Relaxed point defects in MgTe2O5 (Pbcn)

Each is one defect in a periodic cell, named by the atoms that it adds and removes. Nearby atoms may have rearranged, and its site needn't be the most stable one. Unless it was free, the lattice is the bulk crystal's, which may come from another functional.

Sb in place of one Te atom (Mg16O80SbTe31, charge -1), loosely relaxed in r2SCAN+rVV10:
128
Lattice="7.2472 -10.6276 0 7.2472 10.6276 0 7.2472 0 11.9106" pbc="T T T"
Te 4.589 -1.645 0.048
Te 11.843 -1.635 0.034
Te 6.286 3.677 0.015
Te 6.302 -6.933 0.079
O 4.683 -6.029 0.298
O 6.175 -0.711 0.299
O 13.42 -0.685 0.302
O 4.701 4.615 0.289
O 5.894 2.168 1.03
O 5.007 -3.147 1.091
O 12.258 -3.129 1.086
O 13.139 2.198 1.148
O 7.251 -5.933 1.447
Mg 10.88 -4.702 1.472
O 3.636 -0.66 1.504
O 10.877 -0.651 1.487
Mg 7.248 0.617 1.474
Mg 14.508 0.615 1.509
O 7.251 4.657 1.486
Mg 10.871 5.913 1.483
O 8.657 -8.458 1.912
O 9.506 -3.127 1.868
O 8.636 2.175 1.876
O 9.503 7.494 1.873
O 9.791 -5.963 2.638
O 8.328 -0.701 2.669
O 15.572 -0.712 2.687
O 9.791 4.614 2.679
Te 9.908 -1.64 2.933
Te 8.21 3.664 2.93
Te 8.281 -6.982 3.021
Te 6.283 -3.68 3.013
Te 13.539 -3.66 3.021
Te 11.845 1.652 2.996
Te 9.908 8.982 2.952
Te 4.58 1.609 3.063
O 11.962 -4.613 3.269
O 6.206 0.716 3.264
O 13.405 0.684 3.275
O 11.946 6.01 3.274
O 5.87 -2.177 4.056
O 13.117 -2.178 4.086
O 5.008 3.11 4.124
O 12.238 3.131 4.078
Mg 10.871 -5.922 4.445
O 3.658 0.567 4.408
O 7.237 -4.653 4.482
Mg 7.244 -0.604 4.456
Mg 14.502 -0.575 4.5
O 10.861 0.653 4.451
Mg 10.871 4.703 4.465
O 7.254 5.975 4.464
O 9.472 -7.462 4.67
O 8.621 -2.179 4.854
O 15.873 -2.178 4.873
O 9.49 3.136 4.86
O 9.791 -4.612 5.657
O 8.324 0.697 5.655
O 15.493 0.724 5.654
O 9.795 6.01 5.656
Sb 9.895 -8.955 5.915
Te 8.21 -3.669 5.918
Te 15.464 -3.671 5.926
Te 9.91 1.637 5.904
Te 11.822 -1.664 5.991
Te 6.271 3.665 5.976
Te 13.525 3.652 6.003
Te 11.834 8.983 5.997
O 11.95 -6.003 6.249
O 11.946 4.608 6.249
O 6.173 -0.706 6.251
O 13.39 -0.722 6.276
O 12.259 7.477 7.036
O 12.229 -3.153 7.055
O 5.905 2.186 7.066
O 13.083 2.173 7.064
O 14.506 -5.97 7.437
Mg 10.86 -4.723 7.449
O 10.844 -0.674 7.436
Mg 7.254 0.603 7.445
Mg 14.5 0.61 7.431
O 14.478 4.656 7.443
Mg 10.879 5.911 7.441
O 18.137 -0.692 7.468
O 16.744 -3.156 7.839
O 8.642 2.169 7.843
O 9.484 -3.148 7.857
O 15.825 2.171 7.918
O 9.785 -6.014 8.638
O 8.319 -0.705 8.639
O 15.565 -0.723 8.628
O 9.798 4.607 8.632
Te 11.837 -8.98 8.931
Te 17.146 -1.661 8.902
Te 9.9 -1.649 8.901
Te 8.211 3.666 8.885
Te 15.444 3.684 8.923
Te 13.522 -3.671 8.971
Te 11.83 1.635 8.976
Te 13.527 6.977 8.972
O 11.943 -4.613 9.235
O 6.176 0.711 9.229
O 13.408 0.689 9.234
O 11.948 6.027 9.234
O 12.223 -7.485 9.977
O 13.107 -2.177 10.025
O 12.25 3.142 10.012
O 13.114 8.476 10.021
Mg 10.874 -5.93 10.418
O 14.491 -4.656 10.421
Mg 7.25 -0.579 10.427
Mg 14.492 -0.608 10.417
O 10.874 0.66 10.444
O 18.109 0.658 10.401
Mg 10.87 4.71 10.419
O 14.487 6.011 10.431
O 8.626 -2.152 10.835
O 15.856 -2.179 10.815
O 9.5 3.145 10.832
O 16.726 3.146 10.824
O 17.049 -4.597 11.595
O 8.331 0.715 11.63
O 15.579 0.695 11.603
O 17.039 6.024 11.604
Te 15.459 -3.675 11.877
Te 17.162 1.64 11.852
Te 9.912 1.66 11.9
Te 15.467 6.977 11.886

Sb in place of one Te atom (Mg16O80SbTe31, charge +1), loosely relaxed in r2SCAN+rVV10:
128
Lattice="7.2472 -10.6276 0 7.2472 10.6276 0 7.2472 0 11.9106" pbc="T T T"
Te 4.59 -1.652 0.038
Te 11.84 -1.636 0.028
Te 6.281 3.658 0.038
Te 6.29 -6.945 0.079
O 4.699 -6.014 0.31
O 6.167 -0.703 0.301
O 13.411 -0.683 0.289
O 4.716 4.623 0.291
O 4.995 -3.133 1.115
O 12.252 -3.122 1.093
O 5.86 2.175 1.105
O 13.117 2.181 1.116
O 7.253 -5.98 1.524
Mg 10.884 -4.707 1.476
O 3.599 -0.659 1.468
O 10.862 -0.645 1.475
Mg 7.245 0.602 1.485
Mg 14.484 0.606 1.495
O 7.265 4.65 1.477
Mg 10.872 5.917 1.497
O 8.631 -8.459 1.913
O 9.492 -3.138 1.857
O 8.644 2.17 1.861
O 9.478 7.485 1.893
O 9.821 -6 2.661
O 8.317 -0.711 2.669
O 15.549 -0.703 2.673
O 9.805 4.607 2.681
Te 9.899 -1.647 2.921
Te 8.227 3.658 2.927
Te 9.884 8.991 2.935
Te 8.277 -6.968 2.994
Te 6.278 -3.671 3.019
Te 13.532 -3.672 3.011
Te 11.828 1.643 3.016
Te 4.608 1.625 3.075
O 11.956 -4.616 3.263
O 6.207 0.708 3.29
O 13.387 0.675 3.266
O 11.953 6.004 3.283
O 5.87 -2.186 4.095
O 13.108 -2.195 4.082
O 5.026 3.148 4.082
O 12.241 3.115 4.113
O 10.846 0.646 4.449
Mg 10.89 -5.908 4.467
O 7.266 -4.668 4.458
Mg 7.257 -0.606 4.471
Mg 14.463 -0.61 4.469
O 3.689 0.653 4.542
Mg 10.869 4.711 4.473
O 7.249 5.954 4.463
O 9.488 -7.445 4.81
O 15.875 -2.189 4.828
O 8.632 -2.176 4.856
O 9.484 3.138 4.861
O 15.459 0.678 5.648
O 9.813 -4.599 5.654
O 8.319 0.701 5.663
O 9.8 6.013 5.66
Sb 9.813 -8.989 5.938
Te 8.225 -3.671 5.911
Te 15.466 -3.671 5.904
Te 9.9 1.641 5.913
Te 11.803 -1.67 5.986
Te 6.289 3.679 5.998
Te 13.518 3.662 5.982
Te 11.835 9.002 5.986
O 11.965 -5.998 6.257
O 6.165 -0.685 6.255
O 13.368 -0.721 6.255
O 11.96 4.631 6.257
O 12.228 -3.142 7.066
O 5.894 2.199 7.089
O 13.124 2.189 7.074
O 12.229 7.533 7.09
O 14.521 -5.964 7.436
Mg 10.877 -4.708 7.446
O 10.83 -0.665 7.424
O 18.07 -0.596 7.414
Mg 7.255 0.601 7.449
Mg 14.455 0.571 7.42
O 14.533 4.643 7.428
Mg 10.87 5.926 7.449
O 9.473 -3.146 7.843
O 16.729 -3.129 7.831
O 8.645 2.17 7.845
O 15.945 2.153 7.815
O 9.811 -6.009 8.633
O 8.309 -0.705 8.641
O 15.543 -0.704 8.627
O 9.81 4.61 8.637
Te 11.85 -8.964 8.927
Te 9.89 -1.647 8.891
Te 17.132 -1.627 8.876
Te 8.232 3.668 8.896
Te 15.493 3.661 8.869
Te 13.528 -3.668 8.963
Te 11.837 1.645 8.982
Te 13.527 6.958 8.961
O 11.954 -4.615 9.236
O 6.154 0.686 9.219
O 13.413 0.696 9.231
O 11.957 6.006 9.228
O 12.245 -7.49 10.012
O 13.127 -2.184 10.035
O 12.257 3.137 10.035
O 13.127 8.434 10.048
Mg 10.888 -5.911 10.426
O 14.518 -4.656 10.403
Mg 7.246 -0.597 10.425
Mg 14.485 -0.605 10.42
O 10.871 0.664 10.441
O 18.081 0.681 10.361
Mg 10.882 4.711 10.422
O 14.53 5.947 10.392
O 8.631 -2.174 10.817
O 15.897 -2.169 10.804
O 9.499 3.14 10.824
O 16.716 3.161 10.803
O 17.056 -4.611 11.6
O 8.316 0.712 11.62
O 15.555 0.709 11.595
O 17.062 6.024 11.61
Te 17.137 1.649 11.836
Te 15.478 -3.669 11.858
Te 9.898 1.647 11.888
Te 15.471 6.949 11.858

Sb in place of one Te atom (Mg16O80SbTe31, atomic moments summing to 0.9 μB), loosely relaxed in r2SCAN+rVV10:
128
Lattice="7.2472 -10.6276 0 7.2472 10.6276 0 7.2472 0 11.9106" pbc="T T T"
Te 4.592 -1.648 0.048
Te 11.843 -1.633 0.031
Te 6.283 3.669 0.024
Te 6.297 -6.938 0.078
O 4.688 -6.029 0.304
O 6.176 -0.709 0.301
O 13.415 -0.679 0.296
O 4.705 4.615 0.291
O 5.009 -3.145 1.099
O 12.26 -3.125 1.087
O 5.881 2.17 1.061
O 13.139 2.194 1.142
O 7.259 -5.956 1.476
Mg 10.885 -4.702 1.472
O 3.633 -0.658 1.504
O 10.872 -0.645 1.484
Mg 7.249 0.61 1.478
Mg 14.502 0.609 1.506
O 7.255 4.652 1.48
Mg 10.873 5.913 1.488
O 8.652 -8.459 1.92
O 9.505 -3.128 1.861
O 8.643 2.171 1.867
O 9.498 7.494 1.88
O 9.805 -5.976 2.653
O 8.322 -0.705 2.67
O 15.564 -0.709 2.684
O 9.796 4.612 2.679
Te 9.905 -1.641 2.929
Te 8.219 3.659 2.927
Te 9.899 8.986 2.95
Te 8.28 -6.972 3.006
Te 6.282 -3.676 3.017
Te 13.539 -3.667 3.018
Te 11.841 1.648 3.003
Te 4.595 1.618 3.06
O 11.961 -4.617 3.265
O 6.205 0.714 3.276
O 13.398 0.678 3.273
O 11.95 6.006 3.276
O 5.867 -2.18 4.071
O 13.112 -2.188 4.086
O 5.007 3.125 4.108
O 12.24 3.124 4.093
O 10.851 0.65 4.444
Mg 10.879 -5.906 4.457
O 7.248 -4.661 4.475
Mg 7.249 -0.606 4.462
Mg 14.483 -0.596 4.487
O 3.661 0.613 4.46
Mg 10.868 4.707 4.468
O 7.252 5.963 4.465
O 9.467 -7.444 4.739
O 8.624 -2.178 4.855
O 15.872 -2.184 4.859
O 9.485 3.137 4.857
O 15.476 0.701 5.649
O 9.8 -4.605 5.658
O 8.321 0.698 5.655
O 9.798 6.013 5.658
Sb 9.848 -8.97 5.913
Te 8.216 -3.668 5.918
Te 15.464 -3.673 5.92
Te 9.906 1.638 5.902
Te 11.815 -1.667 5.992
Te 6.277 3.671 5.984
Te 13.519 3.658 5.991
Te 11.836 8.988 5.995
O 11.954 -6.002 6.253
O 6.17 -0.697 6.253
O 13.383 -0.724 6.269
O 11.948 4.616 6.252
O 12.233 -3.149 7.062
O 5.894 2.187 7.07
O 13.1 2.178 7.063
O 12.249 7.497 7.057
O 14.511 -5.971 7.436
Mg 10.868 -4.714 7.449
O 10.842 -0.669 7.435
O 18.108 -0.652 7.442
Mg 7.257 0.601 7.444
Mg 14.482 0.594 7.428
O 14.5 4.648 7.437
Mg 10.875 5.916 7.445
O 16.737 -3.146 7.837
O 8.641 2.169 7.842
O 9.48 -3.146 7.853
O 15.878 2.164 7.859
O 9.797 -6.013 8.633
O 8.315 -0.705 8.641
O 15.556 -0.714 8.626
O 9.803 4.607 8.634
Te 11.845 -8.974 8.927
Te 9.897 -1.648 8.899
Te 17.139 -1.648 8.893
Te 8.219 3.667 8.887
Te 15.468 3.671 8.895
Te 13.522 -3.67 8.974
Te 11.836 1.64 8.975
Te 13.527 6.968 8.972
O 11.944 -4.613 9.238
O 6.169 0.702 9.222
O 13.416 0.699 9.232
O 11.95 6.02 9.235
O 12.229 -7.484 9.982
O 13.107 -2.177 10.029
O 12.253 3.142 10.018
O 13.118 8.459 10.035
Mg 10.879 -5.923 10.42
O 14.489 -4.658 10.427
Mg 7.249 -0.585 10.427
Mg 14.488 -0.608 10.417
O 10.875 0.664 10.441
O 18.097 0.67 10.379
Mg 10.872 4.71 10.421
O 14.505 5.981 10.418
O 8.627 -2.162 10.83
O 15.868 -2.18 10.804
O 9.499 3.144 10.833
O 16.719 3.152 10.812
O 17.051 -4.603 11.597
O 8.326 0.714 11.629
O 15.57 0.698 11.599
O 17.051 6.024 11.607
Te 17.15 1.644 11.842
Te 15.468 -3.672 11.873
Te 9.908 1.654 11.893
Te 15.47 6.965 11.878
